Relaxed crystal structures

CeOF (P4/nmm), relaxed in r2SCAN:
{"group": "P4/nmm", "origin": 2, "cell": {"a": 4.024, "c": 5.751}, "sites": [["Ce", "2c", 0.25, 0.25, 0.2149], ["O", "2a", 0.75, 0.25, 0], ["F", "2b", 0.75, 0.25, 0.5]]}

CeOCl (P4/nmm), relaxed in r2SCAN:
{"group": "P4/nmm", "origin": 2, "cell": {"a": 4.071, "c": 6.896}, "sites": [["Ce", "2c", 0.25, 0.25, 0.1738], ["O", "2a", 0.75, 0.25, 0], ["Cl", "2c", 0.25, 0.25, 0.6322]]}

LuOCl (P4/nmm), relaxed in r2SCAN:
{"group": "P4/nmm", "origin": 2, "cell": {"a": 3.72, "c": 7.515}, "sites": [["Lu", "2c", 0.25, 0.25, 0.1495], ["O", "2a", 0.75, 0.25, 0], ["Cl", "2c", 0.25, 0.25, 0.6583]]}

YbOCl (P4/nmm), relaxed in r2SCAN:
{"group": "P4/nmm", "origin": 2, "cell": {"a": 3.722, "c": 7.512}, "sites": [["Yb", "2c", 0.25, 0.25, 0.1537], ["O", "2a", 0.75, 0.25, 0], ["Cl", "2c", 0.25, 0.25, 0.6562]]}

LuSeCl (P21/m), relaxed in r2SCAN:
{"group": "P2_1/m", "cell": {"a": 5.462, "b": 4.139, "c": 7.012, "beta": 108.46}, "sites": [["Lu", "2e", 0.8334, 0.25, 0.1988], ["Se", "2e", 0.2817, 0.25, 0.0823], ["Cl", "2e", 0.2385, 0.25, 0.5644]]}

LuSeCl (Pmmn), relaxed in r2SCAN:
{"group": "Pmmn", "origin": 2, "cell": {"a": 3.939, "b": 5.533, "c": 7.779}, "sites": [["Lu", "2b", 0.25, 0.75, 0.1457], ["Se", "2a", 0.25, 0.25, 0.1122], ["Cl", "2a", 0.25, 0.25, 0.6347]]}
